Relaxed point defects in SnGe4O10 (P-1)

Each is one defect in a periodic cell, named by the atoms that it adds and removes. Nearby atoms may have rearranged, and its site needn't be the most stable one. Unless it was free, the lattice is the bulk crystal's, which may come from another functional.

O in place of one Sn atom (Ge32O81Sn7, charge -3, atomic moments summing to 0.9 μB), loosely relaxed in r2SCAN:
120
Lattice="-8.9479 -5.3159 0.0472 -9.0121 5.3765 -0.0073 0.0696 -2.6608 -12.2757" pbc="T T T"
Ge -4.429 -2.667 -12.258
Ge -13.402 -2.602 -12.236
O -5.346 -4.155 -11.586
O -14.325 -4.11 -11.561
O -9.793 -4.14 -11.588
O -9.85 1.222 -11.621
O -10.231 -6.8 -11.455
O -10.244 -1.465 -11.486
O -5.77 -1.481 -11.487
O -14.666 -1.425 -11.41
O -3.552 -2.669 -10.59
O -17.008 -2.619 -10.587
O -12.504 -2.636 -10.57
O -8.035 -2.639 -10.585
O -7.453 -0.052 -10.563
O -11.908 -5.373 -10.521
O -7.386 -5.372 -10.485
O -11.939 -0.035 -10.537
Sn -13.421 -4.251 -9.77
Sn -8.925 -4.269 -9.773
Sn -4.46 -4.299 -9.787
Ge -15.684 -1.581 -9.795
Ge -11.169 -1.575 -9.791
Ge -6.693 -1.59 -9.801
Ge -2.197 -1.609 -9.832
Sn -8.959 1.106 -9.828
O -9.804 -5.893 -8.957
O -14.908 -3.099 -8.985
O -10.417 -3.11 -9.007
O -5.926 -3.118 -9.001
O -5.352 -0.556 -8.981
O -9.828 -0.531 -8.981
O -10.458 2.239 -9.032
O -14.344 -0.526 -8.939
O -16.604 -1.664 -8.076
O -12.106 -1.666 -8.09
O -7.609 -1.687 -8.088
O -3.124 -1.698 -8.109
O -12.546 -4.354 -7.965
O -8.043 -4.367 -7.962
O -12.572 0.999 -7.984
O -8.078 0.975 -8.001
Ge -8.932 -5.878 -7.291
Ge -11.225 -3.165 -7.294
Ge -6.711 -3.18 -7.282
Ge -4.457 -0.55 -7.317
Ge -13.453 -0.509 -7.298
Ge -8.946 -0.535 -7.306
Ge -11.244 2.187 -7.317
Ge -6.765 2.17 -7.327
O -10.332 -4.73 -6.635
O -5.817 -4.726 -6.576
O -14.324 -2.02 -6.595
O -9.843 -2.032 -6.62
O -5.326 -2.045 -6.585
O -10.336 0.629 -6.62
O -5.856 0.614 -6.629
O -9.859 3.3 -6.625
O -8.047 -5.953 -5.653
O -12.096 -3.245 -5.653
O -12.549 -0.582 -5.661
O -3.567 -0.601 -5.676
O -7.606 2.075 -5.66
O -7.558 -3.267 -5.635
O -8.085 -0.629 -5.643
O -12.071 2.096 -5.645
Ge -6.679 -4.803 -4.864
Ge -11.084 -4.744 -4.88
Ge -9.026 -2.207 -4.93
Ge -13.459 -2.081 -4.923
Ge -4.419 -2.078 -4.908
Ge -11.168 0.535 -4.93
Ge -6.699 0.529 -4.948
Ge -8.995 3.279 -4.938
O -9.85 -3.616 -4.297
O -5.298 -3.593 -4.273
O -9.85 1.732 -4.288
O -5.373 1.717 -4.285
O -1.33 -0.994 -4.2
O -14.747 -0.946 -4.174
O -5.778 -0.934 -4.151
O -10.267 -0.944 -4.138
O -7.945 -2.057 -3.342
O -3.534 -2.089 -3.258
O -12.566 -2.042 -3.291
O -3.043 0.444 -3.281
O -8.091 3.246 -3.308
O -7.41 -4.848 -3.227
O -11.956 0.49 -3.217
O -7.482 0.491 -3.23
Sn -8.982 1.649 -2.469
Sn -13.457 1.666 -2.461
Sn -4.434 1.669 -2.475
O -8.55 -2.814 -2.362
Ge -11.202 -1.069 -2.423
Ge -6.659 -0.992 -2.405
Ge -2.161 -0.987 -2.434
Ge -15.749 -0.934 -2.436
O -10.61 -2.599 -1.693
O -5.906 -2.528 -1.673
O -0.922 0.017 -1.675
O -10.494 2.755 -1.71
O -5.977 2.795 -1.737
O -9.852 0.017 -1.639
O -14.363 0.076 -1.604
O -5.368 0.067 -1.641
O -7.694 4.161 -0.801
O -3.191 -1.172 -0.744
O -12.177 -1.084 -0.699
O -7.589 -1.083 -0.718
O -8.085 1.526 -0.656
O -3.65 1.515 -0.618
O -12.574 1.564 -0.633
O -7.933 -3.903 -0.536
Ge -8.971 -5.258 -0.098
Ge -11.201 -2.652 0
Ge -6.769 -2.703 0.004
Ge -8.972 0.016 0.013
Ge -11.24 2.728 0.006
Ge -6.754 2.702 -0.025

O in place of one Sn atom (Ge32O81Sn7, charge +1, atomic moments summing to 0.8 μB), loosely relaxed in r2SCAN:
120
Lattice="-8.9479 -5.3159 0.0472 -9.0121 5.3765 -0.0073 0.0696 -2.6608 -12.2757" pbc="T T T"
Ge -4.38 -2.601 -12.253
Ge -6.673 0.038 -12.263
Ge -6.511 -5.174 -12.203
Ge -8.911 -2.615 -12.241
O -14.3 -4.104 -11.566
O -9.783 -4.133 -11.593
O -9.871 1.159 -11.575
O -10.167 -6.798 -11.485
O -5.247 -4.089 -11.537
O -10.257 -1.47 -11.477
O -5.74 -1.46 -11.485
O -14.785 -1.429 -11.539
O -7.46 -5.406 -10.615
O -17.023 -2.605 -10.643
O -12.529 -2.606 -10.594
O -8.01 -2.632 -10.593
O -3.486 -2.63 -10.604
O -11.871 -5.365 -10.535
O -11.956 -0.032 -10.539
O -7.446 -0.034 -10.55
Sn -13.39 -4.23 -9.757
Sn -8.927 -4.232 -9.766
Ge -15.677 -1.552 -9.808
Ge -11.179 -1.559 -9.775
Ge -6.679 -1.573 -9.788
Ge -2.177 -1.576 -9.79
Sn -8.939 1.105 -9.768
Sn -4.381 -4.222 -9.722
O -14.914 -3.077 -9.011
O -10.421 -3.09 -8.994
O -5.917 -3.103 -9.004
O -14.344 -0.49 -8.984
O -9.838 -0.523 -8.96
O -5.338 -0.534 -8.985
O -10.438 2.258 -9.018
O -9.792 -5.862 -8.944
O -16.603 -1.654 -8.099
O -12.117 -1.66 -8.075
O -7.612 -1.679 -8.083
O -3.121 -1.694 -8.094
O -8.027 -4.363 -7.967
O -8.064 0.975 -7.969
O -12.517 -4.347 -7.943
O -12.549 0.999 -7.939
Ge -8.902 -5.874 -7.286
Ge -6.72 -3.163 -7.292
Ge -11.201 -3.133 -7.27
Ge -13.461 -0.51 -7.303
Ge -8.954 -0.542 -7.294
Ge -4.47 -0.54 -7.329
Ge -11.224 2.203 -7.295
Ge -6.751 2.18 -7.33
O -10.288 -4.696 -6.567
O -5.825 -4.707 -6.581
O -14.329 -2 -6.568
O -9.817 -2.027 -6.553
O -5.345 -2.037 -6.582
O -10.326 0.642 -6.601
O -5.839 0.635 -6.621
O -9.848 3.326 -6.609
O -3.589 -0.606 -5.67
O -7.595 2.094 -5.653
O -8.031 -5.94 -5.626
O -7.59 -3.262 -5.604
O -12.057 -3.242 -5.604
O -12.569 -0.571 -5.64
O -8.06 -0.599 -5.628
O -12.075 2.111 -5.628
Ge -11.175 -4.821 -4.916
Ge -6.679 -4.783 -4.901
Ge -13.436 -2.067 -4.91
Ge -8.922 -2.098 -4.851
Ge -4.45 -2.102 -4.927
Ge -6.689 0.548 -4.948
Ge -11.172 0.55 -4.937
Ge -8.975 3.261 -4.942
O -9.808 -3.643 -4.261
O -5.336 -3.599 -4.257
O -9.846 1.738 -4.275
O -5.381 1.75 -4.279
O -1.321 -0.978 -4.183
O -10.27 -0.966 -4.137
O -14.786 -0.887 -4.115
O -5.785 -0.942 -4.149
O -3.568 -2.095 -3.263
O -12.563 -2.043 -3.251
O -3.011 0.473 -3.264
O -8.095 3.268 -3.286
O -7.444 -4.833 -3.179
O -8.018 -2.08 -3.206
O -11.934 0.491 -3.22
O -7.479 0.48 -3.227
Ge -2.222 -1.04 -2.472
Sn -13.445 1.631 -2.477
Sn -8.97 1.645 -2.464
Sn -4.479 1.649 -2.477
Ge -11.161 -1.052 -2.44
Ge -15.725 -0.99 -2.416
Ge -6.69 -1.034 -2.433
O -8.657 -3.669 -2.067
O -10.454 -2.616 -1.726
O -5.911 -2.571 -1.654
O -0.93 -0.007 -1.655
O -10.48 2.779 -1.699
O -6.002 2.783 -1.708
O -14.352 0.041 -1.626
O -9.842 0.027 -1.625
O -5.37 0.035 -1.628
O -8.141 -3.743 -0.907
O -7.692 4.245 -0.768
O -3.153 -1.151 -0.749
O -12.113 -1.134 -0.746
O -7.604 -1.134 -0.716
O -3.586 1.536 -0.666
O -12.582 1.539 -0.647
O -8.082 1.546 -0.642
Ge -11.167 -2.641 0.004
Ge -13.464 0.032 0.016
Ge -11.267 2.685 0.011
Ge -9.131 5.268 -0.042

Ge in place of one O atom (Ge33O79Sn8, charge +2), loosely relaxed in r2SCAN:
120
Lattice="-8.9479 -5.3159 0.0472 -9.0121 5.3765 -0.0073 0.0696 -2.6608 -12.2757" pbc="T T T"
Ge -8.929 -2.638 -12.252
Ge -4.438 -2.641 -12.259
Ge -6.699 0.032 -12.252
Ge -11.169 -5.289 -12.206
Ge -6.656 -5.304 -12.231
Ge 0.039 -2.659 -12.242
Ge -13.436 -2.615 -12.235
Ge -11.172 0.057 -12.246
O -9.844 -4.12 -11.565
O -5.349 -4.132 -11.597
O -9.873 1.232 -11.586
O -14.341 -4.096 -11.549
O -5.753 -1.456 -11.486
O -14.736 -1.43 -11.468
O -10.228 -1.446 -11.48
O -10.22 -6.784 -11.435
O -8.015 -2.653 -10.613
O -3.537 -2.67 -10.619
O -17.01 -2.61 -10.556
O -12.509 -2.638 -10.593
O -11.959 -0.043 -10.558
O -7.481 -0.047 -10.55
O -11.948 -5.382 -10.508
O -7.42 -5.388 -10.508
Sn -4.453 -4.265 -9.798
Sn -8.914 -4.246 -9.768
Ge -15.67 -1.559 -9.791
Ge -11.169 -1.576 -9.819
Ge -6.7 -1.577 -9.813
Ge -2.228 -1.606 -9.817
Sn -8.977 1.096 -9.787
Sn -13.433 -4.224 -9.749
O -9.851 -5.853 -8.955
O -14.919 -3.065 -8.962
O -10.395 -3.091 -9.001
O -5.927 -3.089 -9.021
O -14.312 -0.545 -9.011
O -9.875 -0.514 -8.964
O -5.388 -0.519 -8.974
O -10.432 2.287 -9.017
O -12.105 -1.719 -8.091
O -7.649 -1.673 -8.11
O -3.169 -1.719 -8.107
O -12.448 0.91 -8.078
O -16.599 -1.624 -8.015
O -8.103 1.002 -7.971
O -12.536 -4.355 -7.941
O -8.031 -4.392 -7.939
Ge -13.378 -0.573 -7.417
Ge -9 -5.927 -7.346
Ge -11.186 -3.173 -7.313
Ge -6.731 -3.126 -7.328
Ge -8.979 -0.518 -7.327
Ge -4.493 -0.547 -7.345
Ge -11.284 2.159 -7.343
Ge -6.771 2.178 -7.319
O -5.58 -4.58 -6.809
O -10.325 -4.704 -6.578
O -9.882 -1.982 -6.567
O -5.386 -1.994 -6.56
O -10.365 0.642 -6.586
O -5.858 0.664 -6.611
O -9.904 3.303 -6.605
O -14.344 -1.956 -6.526
O -7.684 -3.159 -5.704
O -3.6 -0.586 -5.678
O -8.096 -0.518 -5.659
O -12.118 2.109 -5.657
O -12.005 -3.234 -5.613
O -12.707 -0.497 -5.598
O -7.596 2.165 -5.635
Ge -14.848 0.337 -5.082
Ge -8.076 -4.901 -5.017
Ge -11.217 -4.818 -4.908
Ge -13.367 -2.173 -4.899
Ge -4.445 -2.051 -4.918
Ge -8.97 -1.975 -4.918
Ge -6.687 0.546 -4.937
Ge -11.208 0.57 -4.925
Ge -9.072 3.172 -4.948
O -9.65 -3.745 -4.315
O -5.327 1.675 -4.284
O -5.267 -3.568 -4.217
O -1.31 -0.96 -4.162
O -9.898 1.722 -4.235
O -5.812 -0.955 -4.143
O -10.329 -0.941 -4.145
O -14.586 -1.05 -3.93
O -12.433 -2.159 -3.272
O -8.088 -2.06 -3.271
O -3.542 -2.062 -3.27
O -8.089 3.261 -3.321
O -12.023 0.493 -3.225
O -7.494 0.499 -3.239
O -2.98 0.492 -3.241
O -7.621 -4.915 -3.128
Ge -15.734 -0.997 -2.364
Ge -11.245 -0.999 -2.405
Ge -6.733 -1.019 -2.436
Ge -2.235 -1.019 -2.407
Sn -4.494 1.649 -2.442
Sn -13.428 1.724 -2.387
Sn -8.965 1.662 -2.436
Sn -8.951 -3.62 -2.328
O -5.983 -2.568 -1.694
O -10.473 2.807 -1.691
O -6 2.783 -1.689
O -10.459 -2.526 -1.649
O -5.399 0.033 -1.637
O -14.42 0.116 -1.603
O -9.901 0.055 -1.631
O -0.938 0.056 -1.61
O -7.689 -1.166 -0.761
O -3.196 -1.18 -0.757
O -7.73 4.182 -0.76
O -12.194 -1.144 -0.745
O -3.585 1.5 -0.656
O -8.045 -3.824 -0.567
O -12.547 1.521 -0.618
O -8.073 1.508 -0.646

Ge in place of one O atom (Ge33O79Sn8, charge +4), loosely relaxed in r2SCAN:
120
Lattice="-8.9479 -5.3159 0.0472 -9.0121 5.3765 -0.0073 0.0696 -2.6608 -12.2757" pbc="T T T"
O -14.312 -4.104 -11.574
O -5.367 -4.127 -11.598
O -9.864 1.229 -11.613
O -10.158 -6.821 -11.523
O -9.815 -4.142 -11.539
O -10.194 -1.452 -11.482
O -5.717 -1.469 -11.489
O -14.672 -1.426 -11.485
O -11.918 -5.462 -10.572
O -16.972 -2.661 -10.598
O -12.454 -2.68 -10.597
O -8.003 -2.702 -10.586
O -3.565 -2.717 -10.623
O -11.935 -0.064 -10.551
O -7.44 -0.079 -10.566
O -7.411 -5.444 -10.498
Ge -2.164 -1.74 -10.028
Ge -15.589 -1.66 -9.878
Ge -6.68 -1.622 -9.857
Sn -13.365 -4.3 -9.809
Sn -4.471 -4.343 -9.828
Ge -11.119 -1.603 -9.843
Sn -8.949 1.047 -9.832
Sn -8.908 -4.314 -9.73
O -10.472 2.2 -9.057
O -9.966 -5.911 -8.954
O -14.809 -3.125 -8.975
O -5.941 -3.132 -8.962
O -9.844 -0.532 -8.95
O -5.358 -0.548 -8.962
O -10.34 -3.1 -8.927
O -14.36 -0.541 -8.948
O -16.523 -1.682 -8.142
O -12.108 -1.692 -8.128
O -7.621 -1.677 -8.101
O -3.136 -1.729 -8.083
O -12.325 -4.507 -7.954
O -12.625 0.975 -7.994
O -8.051 0.997 -8.014
Ge -7.724 -5.429 -7.397
Ge -1.866 -0.632 -7.398
Ge -13.389 -0.582 -7.345
Ge -8.928 -0.484 -7.313
Ge -4.617 -0.434 -7.298
Ge -11.25 2.013 -7.35
Ge -6.739 2.177 -7.342
Ge -11.175 -2.986 -7.232
Ge -6.594 -2.915 -7.229
O -5.983 -4.735 -6.704
O -14.336 -1.97 -6.562
O -0.98 -2.025 -6.635
O -10.317 0.627 -6.595
O -5.82 0.708 -6.587
O -10.206 -4.522 -6.511
O -5.264 -1.956 -6.531
O -9.806 -1.945 -6.543
O -3.393 -0.576 -5.795
O -7.588 -3.242 -5.707
O -7.997 -0.554 -5.679
O -12.564 -0.536 -5.672
O -12.107 2.092 -5.674
O -7.625 2.133 -5.696
O -7.953 -5.888 -5.646
O -12.075 -3.19 -5.62
Ge -8.989 3.334 -4.985
Ge -13.454 -1.989 -4.877
Ge -8.927 -1.969 -4.883
Ge -4.351 -2.04 -4.886
Ge -11.169 0.608 -4.901
Ge -6.688 0.623 -4.902
Ge -6.635 -4.721 -4.825
Ge -11.118 -4.613 -4.776
O -5.315 -3.543 -4.29
O -9.864 1.828 -4.288
O -5.378 1.814 -4.275
O -9.794 -3.484 -4.211
O -5.692 -0.859 -4.173
O -1.274 -0.86 -4.195
O -10.248 -0.854 -4.128
O -14.74 -0.833 -4.112
O -7.963 -2.069 -3.307
O -3.496 -2.092 -3.277
O -12.504 -2.047 -3.269
O -8.069 3.303 -3.336
O -7.449 -4.815 -3.186
O -11.986 0.522 -3.234
O -7.483 0.497 -3.241
O -3.02 0.486 -3.23
Sn -8.951 1.685 -2.47
Sn -4.478 1.681 -2.461
Sn -8.894 -3.63 -2.4
Ge -15.7 -0.989 -2.418
Ge -11.197 -0.98 -2.428
Ge -6.679 -1.007 -2.448
Ge -2.192 -1.024 -2.439
Sn -13.456 1.677 -2.448
O -10.412 -2.518 -1.682
O -5.926 -2.549 -1.695
O -0.869 0.042 -1.68
O -10.443 2.818 -1.704
O -5.983 2.791 -1.722
O -14.366 0.07 -1.621
O -9.876 0.073 -1.631
O -5.389 0.06 -1.649
O -7.671 -1.174 -0.774
O -3.165 -1.166 -0.771
O -12.138 -1.139 -0.754
O -7.691 4.173 -0.795
O -12.536 1.527 -0.654
O -8.05 1.502 -0.66
O -3.561 1.5 -0.676
O -8.002 -3.84 -0.614
Ge -11.196 -2.621 0.007
Ge -6.726 -2.644 0.016
Ge -13.441 0.029 0.009
Ge -8.969 0.005 0.01
Ge -4.488 0.003 -0.026
Ge -11.236 2.703 -0.004
Ge -6.744 2.68 -0.013
Ge -8.976 5.333 -0.048

Ge in place of one O atom (Ge33O79Sn8, charge +3, atomic moments summing to 0.8 μB), loosely relaxed in r2SCAN:
120
Lattice="-8.9479 -5.3159 0.0472 -9.0121 5.3765 -0.0073 0.0696 -2.6608 -12.2757" pbc="T T T"
Ge -8.933 -2.635 -12.254
Ge -4.439 -2.639 -12.258
Ge -11.172 -5.288 -12.211
Ge -6.655 -5.297 -12.228
Ge 0.041 -2.654 -12.242
Ge -13.436 -2.621 -12.236
Ge -6.695 0.033 -12.249
Ge -11.169 0.063 -12.237
O -14.333 -4.103 -11.554
O -9.84 -4.126 -11.581
O -5.341 -4.137 -11.6
O -9.866 1.233 -11.591
O -5.755 -1.461 -11.487
O -14.747 -1.442 -11.487
O -10.231 -1.447 -11.48
O -10.231 -6.794 -11.449
O -3.546 -2.668 -10.613
O -12.519 -2.63 -10.584
O -8.02 -2.648 -10.613
O -11.942 -5.382 -10.509
O -7.409 -5.385 -10.503
O -17.026 -2.606 -10.549
O -11.946 -0.029 -10.539
O -7.472 -0.043 -10.544
Sn -4.457 -4.265 -9.796
Sn -13.426 -4.229 -9.75
Sn -8.916 -4.246 -9.787
Ge -15.67 -1.573 -9.808
Ge -11.167 -1.578 -9.822
Ge -6.699 -1.581 -9.815
Ge -2.231 -1.615 -9.825
Sn -8.978 1.087 -9.789
O -9.847 -5.864 -8.984
O -14.931 -3.082 -8.972
O -10.402 -3.1 -9.01
O -5.943 -3.104 -9.015
O -14.301 -0.568 -9.037
O -9.871 -0.522 -8.962
O -5.374 -0.533 -8.979
O -10.446 2.272 -9.01
O -12.076 -1.704 -8.071
O -7.639 -1.663 -8.1
O -3.149 -1.709 -8.095
O -16.579 -1.613 -8.01
O -12.526 0.937 -8.028
O -8.126 1.012 -7.959
O -12.534 -4.351 -7.931
O -8.072 -4.37 -7.936
Ge -8.992 -5.932 -7.396
Ge -13.398 -0.609 -7.447
Ge -11.17 -3.185 -7.319
Ge -6.748 -3.124 -7.325
Ge -4.494 -0.555 -7.35
Ge -8.981 -0.523 -7.329
Ge -11.292 2.158 -7.34
Ge -6.774 2.16 -7.329
O -5.721 -4.679 -6.806
O -10.295 -4.725 -6.569
O -14.31 -2.01 -6.553
O -9.85 -2.008 -6.572
O -5.363 -2.029 -6.565
O -10.397 0.629 -6.586
O -5.873 0.639 -6.618
O -9.852 3.317 -6.595
O -7.633 -3.164 -5.661
O -3.605 -0.571 -5.678
O -8.111 -0.51 -5.654
O -11.971 -3.223 -5.607
O -12.806 -0.447 -5.567
O -12.106 2.127 -5.642
O -7.576 2.17 -5.625
Ge -14.652 0.336 -5.067
Ge -8.116 -4.854 -4.982
Ge -11.212 -4.826 -4.909
Ge -13.381 -2.221 -4.915
Ge -8.972 -1.962 -4.911
Ge -4.441 -2.024 -4.91
Ge -6.69 0.537 -4.937
Ge -11.201 0.591 -4.911
Ge -9.05 3.148 -4.935
O -9.635 -3.741 -4.314
O -5.308 1.636 -4.292
O -5.265 -3.548 -4.198
O -10.368 -0.952 -4.161
O -1.28 -0.952 -4.181
O -9.881 1.709 -4.231
O -5.824 -0.965 -4.146
O -14.702 -1.105 -4.004
O -12.499 -2.116 -3.271
O -8.105 -2.033 -3.264
O -3.532 -2.042 -3.271
O -8.116 3.284 -3.302
O -7.562 -4.867 -3.162
O -12.032 0.51 -3.225
O -7.487 0.514 -3.235
O -2.959 0.506 -3.24
Ge -15.741 -0.985 -2.357
Ge -11.259 -0.992 -2.405
Ge -6.736 -1.006 -2.429
Ge -2.22 -1.007 -2.401
Sn -8.962 1.667 -2.419
Sn -4.494 1.651 -2.439
Sn -13.41 1.761 -2.358
Sn -8.94 -3.599 -2.317
O -5.992 -2.566 -1.698
O -10.485 -2.535 -1.671
O -10.481 2.806 -1.692
O -6.012 2.783 -1.7
O -5.392 0.03 -1.641
O -14.393 0.106 -1.634
O -9.902 0.052 -1.64
O -0.904 0.052 -1.63
O -7.688 -1.159 -0.76
O -3.186 -1.17 -0.754
O -7.719 4.197 -0.754
O -12.191 -1.138 -0.742
O -3.592 1.505 -0.654
O -8.046 -3.815 -0.562
O -12.548 1.528 -0.596
O -8.076 1.514 -0.636

Ge in place of one O atom (Ge33O79Sn8, charge +1, atomic moments summing to 0.8 μB), loosely relaxed in r2SCAN:
120
Lattice="-8.9479 -5.3159 0.0472 -9.0121 5.3765 -0.0073 0.0696 -2.6608 -12.2757" pbc="T T T"
Ge -8.92 -2.635 -12.253
Ge -4.44 -2.64 -12.258
Ge -11.173 0.059 -12.251
Ge -11.163 -5.293 -12.216
Ge -6.657 -5.308 -12.233
Ge 0.043 -2.654 -12.245
Ge -13.431 -2.614 -12.233
Ge -6.7 0.034 -12.246
O -9.839 -4.119 -11.578
O -5.342 -4.137 -11.592
O -9.868 1.232 -11.587
O -14.33 -4.099 -11.548
O -5.757 -1.457 -11.485
O -14.74 -1.435 -11.469
O -10.234 -1.448 -11.484
O -10.22 -6.782 -11.433
O -3.534 -2.657 -10.62
O -17.013 -2.603 -10.557
O -12.511 -2.63 -10.592
O -8.018 -2.644 -10.616
O -11.954 -0.036 -10.558
O -11.935 -5.371 -10.509
O -7.419 -5.386 -10.518
O -7.477 -0.04 -10.546
Sn -4.44 -4.251 -9.787
Sn -8.925 -4.243 -9.782
Ge -15.672 -1.552 -9.78
Ge -11.167 -1.572 -9.818
Ge -6.7 -1.573 -9.81
Ge -2.219 -1.593 -9.805
Sn -8.974 1.106 -9.782
Sn -13.43 -4.221 -9.748
O -14.914 -3.066 -8.966
O -10.413 -3.089 -9.008
O -5.911 -3.072 -9.022
O -14.298 -0.537 -9.012
O -9.87 -0.511 -8.968
O -5.38 -0.521 -8.984
O -10.438 2.287 -9.025
O -9.836 -5.848 -8.947
O -12.103 -1.702 -8.088
O -3.166 -1.705 -8.104
O -7.639 -1.649 -8.112
O -12.442 0.935 -8.064
O -8.015 -4.33 -8.009
O -16.584 -1.624 -8.034
O -8.102 1.005 -7.971
O -12.557 -4.337 -7.943
Ge -13.37 -0.554 -7.406
Ge -8.974 -5.88 -7.321
Ge -11.203 -3.166 -7.308
Ge -6.742 -3.121 -7.335
Ge -8.977 -0.515 -7.323
Ge -4.497 -0.541 -7.345
Ge -11.255 2.188 -7.327
Ge -6.769 2.182 -7.315
O -5.585 -4.582 -6.805
O -10.402 -4.694 -6.596
O -9.879 -1.987 -6.577
O -5.384 -2.001 -6.564
O -10.36 0.64 -6.589
O -5.852 0.652 -6.618
O -9.895 3.305 -6.612
O -14.34 -1.947 -6.525
O -7.686 -3.197 -5.71
O -3.622 -0.58 -5.671
O -8.091 -0.543 -5.66
O -12.025 -3.219 -5.6
O -12.691 -0.494 -5.595
O -12.112 2.116 -5.65
O -7.577 2.122 -5.633
Ge -8.119 -5.044 -5.108
Ge -14.862 0.332 -5.083
Ge -11.231 -4.82 -4.903
Ge -13.371 -2.163 -4.893
Ge -4.448 -2.056 -4.919
Ge -8.958 -2.016 -4.931
Ge -6.692 0.544 -4.943
Ge -11.185 0.582 -4.924
Ge -9.022 3.234 -4.924
O -9.665 -3.765 -4.326
O -5.336 1.681 -4.277
O -5.268 -3.585 -4.225
O -9.875 1.743 -4.247
O -5.818 -0.964 -4.148
O -1.393 -0.974 -4.128
O -10.316 -0.948 -4.149
O -14.58 -1.045 -3.927
O -12.447 -2.146 -3.257
O -8.088 -2.079 -3.273
O -3.582 -2.064 -3.254
O -7.612 -4.942 -3.154
O -11.999 0.498 -3.22
O -7.496 0.483 -3.236
O -3.008 0.507 -3.228
O -8.068 3.221 -3.231
Sn -8.95 -3.659 -2.364
Ge -15.744 -1.005 -2.355
Ge -11.234 -1.012 -2.412
Ge -6.737 -1.029 -2.441
Ge -2.252 -1.021 -2.415
Sn -8.979 1.643 -2.435
Sn -4.504 1.647 -2.439
Sn -13.432 1.707 -2.393
O -5.982 -2.575 -1.694
O -10.449 -2.541 -1.657
O -10.489 2.799 -1.691
O -5.981 2.79 -1.666
O -9.898 0.041 -1.628
O -5.404 0.027 -1.634
O -0.943 0.044 -1.606
O -14.413 0.105 -1.601
O -7.679 -1.162 -0.759
O -3.194 -1.171 -0.75
O -12.18 -1.14 -0.743
O -3.591 1.505 -0.651
O -7.714 4.195 -0.731
O -8.054 -3.817 -0.582
O -12.558 1.528 -0.616
O -8.079 1.513 -0.641

Sn in place of one O atom (Ge32O79Sn9, charge +2), loosely relaxed in r2SCAN:
120
Lattice="-8.9479 -5.3159 0.0472 -9.0121 5.3765 -0.0073 0.0696 -2.6608 -12.2757" pbc="T T T"
Ge 0.039 -2.653 -12.256
Ge -6.697 0.039 -12.253
Ge -11.17 0.064 -12.257
Ge -11.163 -5.278 -12.212
Ge -6.657 -5.293 -12.234
Ge -13.423 -2.608 -12.24
O -14.335 -4.089 -11.554
O -9.839 -4.113 -11.563
O -5.353 -4.123 -11.607
O -9.874 1.239 -11.597
O -14.726 -1.42 -11.476
O -10.225 -1.437 -11.485
O -5.75 -1.448 -11.491
O -10.226 -6.786 -11.445
O -3.546 -2.675 -10.633
O -17.006 -2.614 -10.573
O -12.5 -2.637 -10.599
O -8.011 -2.649 -10.624
O -11.962 -0.041 -10.569
O -7.479 -0.044 -10.558
O -11.946 -5.386 -10.522
O -7.411 -5.383 -10.506
Sn -4.464 -4.271 -9.81
Sn -13.417 -4.228 -9.757
Sn -8.905 -4.237 -9.765
Ge -15.661 -1.569 -9.815
Ge -11.167 -1.571 -9.825
Ge -6.7 -1.574 -9.822
Ge -2.237 -1.618 -9.839
Sn -8.975 1.096 -9.799
O -9.865 -5.853 -8.976
O -14.898 -3.07 -8.978
O -10.388 -3.083 -9.001
O -5.929 -3.086 -9.027
O -14.322 -0.546 -9.012
O -9.88 -0.507 -8.972
O -5.387 -0.515 -8.985
O -10.441 2.278 -9.046
O -16.597 -1.669 -8.063
O -12.112 -1.723 -8.1
O -7.654 -1.668 -8.129
O -3.18 -1.732 -8.131
O -12.457 0.898 -8.095
O -12.506 -4.37 -7.954
O -8.094 0.994 -7.988
O -8.028 -4.414 -7.941
Ge -8.994 -6.015 -7.408
Ge -13.386 -0.577 -7.42
Ge -4.484 -0.555 -7.365
Ge -11.304 2.138 -7.368
Ge -11.18 -3.163 -7.315
Ge -6.736 -3.112 -7.335
Ge -8.981 -0.516 -7.337
Ge -6.748 2.154 -7.343
O -5.571 -4.566 -6.807
O -9.947 3.25 -6.653
O -9.893 -1.965 -6.567
O -5.376 -1.989 -6.571
O -10.37 0.636 -6.598
O -5.836 0.658 -6.62
O -10.298 -4.685 -6.544
O -14.354 -1.955 -6.533
O -7.687 -3.078 -5.734
O -3.591 -0.591 -5.696
O -8.101 -0.489 -5.667
O -12.133 2.098 -5.674
O -7.586 2.132 -5.664
O -12.038 -3.232 -5.63
O -12.692 -0.509 -5.615
Sn -8.252 -4.969 -5.061
Ge -14.834 0.361 -5.074
Ge -9.053 3.115 -5.019
Ge -11.272 -4.792 -4.905
Ge -13.376 -2.155 -4.898
Ge -4.435 -2.048 -4.928
Ge -8.968 -1.938 -4.917
Ge -6.673 0.542 -4.947
Ge -11.216 0.573 -4.938
O -9.727 -3.645 -4.262
O -5.333 1.692 -4.286
O -5.261 -3.549 -4.214
O -1.277 -0.902 -4.18
O -9.91 1.734 -4.244
O -10.323 -0.91 -4.144
O -5.794 -0.943 -4.149
O -14.561 -1.027 -3.918
O -12.424 -2.154 -3.278
O -3.515 -2.066 -3.287
O -8.072 -2.041 -3.277
O -8.079 3.267 -3.35
O -12.027 0.5 -3.234
O -7.488 0.51 -3.249
O -3.014 0.488 -3.244
O -7.595 -4.892 -3.047
Ge -15.734 -0.979 -2.352
Ge -11.244 -0.983 -2.408
Ge -6.727 -1.005 -2.44
Ge -2.227 -1.005 -2.412
Sn -13.423 1.735 -2.388
Sn -8.954 1.683 -2.446
Sn -4.499 1.665 -2.442
Sn -8.939 -3.584 -2.312
O -5.976 -2.556 -1.696
O -10.46 2.826 -1.699
O -6.002 2.796 -1.692
O -10.456 -2.504 -1.645
O -5.403 0.047 -1.641
O -14.4 0.12 -1.597
O -9.9 0.075 -1.64
O -0.943 0.081 -1.617
O -7.692 -1.159 -0.771
O -3.194 -1.17 -0.769
O -7.73 4.184 -0.756
O -12.188 -1.133 -0.747
O -8.069 1.514 -0.653
O -3.584 1.511 -0.662
O -12.537 1.532 -0.625
O -8.055 -3.801 -0.547
Ge -8.999 0.032 0.015
Ge -4.506 0.029 0.005
